Relaxed point defects in TeWO6 (R-3)

Each is one defect in a periodic cell, named by the atoms that it adds and removes. Nearby atoms may have rearranged, and its site needn't be the most stable one. Unless it was free, the lattice is the bulk crystal's, which may come from another functional.

One O vacancy (O47Te8W8), relaxed in HSE06:
63
Lattice="5.1336 8.8917 0 5.1336 -8.8917 0 0 23.7113 -8.6927" pbc="T T T"
Te 5.142 14.896 -8.629
Te 7.696 19.352 -8.632
Te 5.13 23.811 -8.623
O 4.665 16.395 -7.593
O 1.53 18.158 -7.6
O 4.024 18.987 -7.586
O 9.243 19.011 -7.598
O 2.038 20.744 -7.604
O 4.077 13.792 -7.535
O 6.654 14.583 -7.46
O 6.651 18.233 -7.513
O 7.276 20.84 -7.537
O 6.623 23.435 -7.533
O 4.686 25.281 -7.548
O 4.005 22.761 -7.443
W 2.479 22.095 -6.618
W 5.135 9.011 -6.458
W 2.569 13.428 -6.457
W 5.116 17.859 -6.464
O 5.676 10.537 -5.454
O 6.173 7.867 -5.35
O 3.671 8.731 -5.424
O 3.658 12.308 -5.394
O 8.731 12.437 -5.353
O 1.073 13.068 -5.365
O 3.003 14.908 -5.381
O 6.093 16.801 -5.358
O 3.575 17.522 -5.405
O 5.477 19.413 -5.44
O 6.231 13.15 -5.341
Te 7.757 16.232 -4.406
Te 5.137 3.065 -4.279
Te 7.696 7.497 -4.285
Te 5.146 11.941 -4.293
O 2.198 8.845 -3.287
O 4.083 10.736 -3.292
O 4.05 1.942 -3.219
O 6.643 2.591 -3.242
O 4.694 4.544 -3.216
O 6.684 6.357 -3.168
O 9.214 7.127 -3.205
O 7.265 8.978 -3.185
O 6.629 11.585 -3.188
O 4.665 13.388 -3.183
O 1.489 6.363 -3.076
O 4.179 7.171 -3.123
W 2.586 10.305 -2.218
W 5.13 -2.896 -2.114
W 2.569 1.568 -2.112
W 5.147 6.035 -2.1
O 6.228 1.117 -1.091
O 8.232 2.904 -1.132
O 6.203 4.788 -1.068
O 3.667 9.235 -1.097
O 6.162 -4.029 -0.983
O 3.578 -3.288 -1.034
O 3.634 0.45 -1.028
O 1.072 1.188 -1.021
O 2.993 3.043 -1.03
O 3.627 5.645 -1.044
O 5.478 -1.446 -0.933
O 5.667 7.433 -0.913
Te 7.723 4.336 -0.082
